Relaxed crystal structures

HfSnSe4 (P2/m), relaxed in HSE06+D3:
{"group": "P2/m", "cell": {"a": 6.552, "b": 3.735, "c": 5.99, "beta": 88.5}, "sites": [["Sn", "1a", 0, 0, 0], ["Hf", "1e", 0.5, 0.5, 0], ["Se", "2m", 0.3363, 0, 0.264], ["Se", "2n", 0.8299, 0.5, 0.2602]]}

HfSnSe4 (P-3m1), relaxed in HSE06+D3:
{"group": "P-3m1", "cell": {"a": 3.745, "c": 11.964}, "sites": [["Sn", "1a", 0, 0, 0], ["Hf", "1b", 0, 0, 0.5], ["Se", "2d", "1/3", "2/3", 0.1315], ["Se", "2d", "1/3", "2/3", 0.6299]]}

SnGeSe3 (R3), relaxed in HSE06+D3:
{"group": "R3", "cell": {"a": 6.623, "c": 19.701}, "sites": [["Sn", "3a", 0, 0, 0.3333], ["Sn", "3a", 0, 0, 0.6667], ["Ge", "3a", 0, 0, 0.059], ["Ge", "3a", 0, 0, 0.9382], ["Se", "9b", 0.3539, 0.0309, 0.0931], ["Se", "9b", 0.6731, 0.0294, 0.9062]]}

SnSe (Pnma), relaxed in HSE06+D3:
{"group": "Pnma", "cell": {"a": 11.24, "b": 4.092, "c": 4.386}, "sites": [["Sn", "4c", 0.1152, 0.25, 0.0985], ["Se", "4c", 0.8558, 0.25, 0.4826]]}

PtSnSe4 (P-3m1), relaxed in HSE06+D3:
{"group": "P-3m1", "cell": {"a": 3.742, "c": 10.842}, "sites": [["Sn", "1a", 0, 0, 0], ["Pt", "1b", 0, 0, 0.5], ["Se", "2d", "1/3", "2/3", 0.1454], ["Se", "2d", "1/3", "2/3", 0.6159]]}

PtSnSe4 (P2/c), relaxed in HSE06+D3:
{"group": "P2/c", "cell": {"a": 6.001, "b": 7.423, "c": 6.423, "beta": 109.38}, "sites": [["Pt", "2e", 0, 0.3787, 0.25], ["Sn", "2e", 0, 0.8771, 0.25], ["Se", "4g", 0.2439, 0.6103, 0.5038], ["Se", "4g", 0.2635, 0.1435, 0.4831]]}

PdSnSe4 (P2/c), relaxed in HSE06+D3:
{"group": "P2/c", "cell": {"a": 5.91, "b": 7.387, "c": 6.408, "beta": 108.58}, "sites": [["Pd", "2e", 0, 0.3777, 0.25], ["Sn", "2e", 0, 0.8755, 0.25], ["Se", "4g", 0.2474, 0.609, 0.5013], ["Se", "4g", 0.2687, 0.1417, 0.4812]]}

HfSnSe4 (P2/c), relaxed in r2SCAN+rVV10:
{"group": "P2/c", "cell": {"a": 6.274, "b": 7.646, "c": 6.556, "beta": 89.28}, "sites": [["Hf", "2e", 0, 0.3874, 0.25], ["Sn", "2e", 0, 0.878, 0.25], ["Se", "4g", 0.2526, 0.621, 0.4198], ["Se", "4g", 0.2472, 0.1296, 0.4152]]}

PtSn2Se6 (R-3), relaxed in HSE06+D3:
{"group": "R-3", "cell": {"a": 6.483, "c": 17.083}, "sites": [["Pt", "3a", 0, 0, 0], ["Sn", "6c", 0, 0, 0.3304], ["Se", "18f", 0.3069, -0.0067, 0.0861]]}

SnGe2Se3 (P3m1), relaxed in r2SCAN+rVV10:
{"group": "P3m1", "cell": {"a": 4.005, "c": 10.486}, "sites": [["Sn", "1a", 0, 0, 0], ["Se", "1b", "1/3", "2/3", 0.1502], ["Ge", "1c", "2/3", "1/3", 0.3411], ["Se", "1a", 0, 0, 0.4674], ["Ge", "1b", "1/3", "2/3", 0.6576], ["Se", "1c", "2/3", "1/3", 0.7845]]}

SnGeSe2 (R3m), relaxed in r2SCAN+rVV10:
{"group": "R3m", "cell": {"a": 3.905, "c": 23.737}, "sites": [["Se", "3a", 0, 0, 0], ["Ge", "3a", 0, 0, 0.7193], ["Sn", "3a", 0, 0, 0.475], ["Se", "3a", 0, 0, 0.2046]]}

SnGeSe2 (R3m), relaxed in HSE06+D3:
{"group": "R3m", "cell": {"a": 3.854, "c": 23.302}, "sites": [["Se", "3a", 0, 0, 0], ["Ge", "3a", 0, 0, 0.3868], ["Sn", "3a", 0, 0, 0.8094], ["Se", "3a", 0, 0, 0.2067]]}

SnGeSe2 (R3m), relaxed in HSE06+D3:
{"group": "R3m", "cell": {"a": 3.871, "c": 22.809}, "sites": [["Se", "3a", 0, 0, 0], ["Ge", "3a", 0, 0, 0.7208], ["Sn", "3a", 0, 0, 0.478], ["Se", "3a", 0, 0, 0.2097]]}
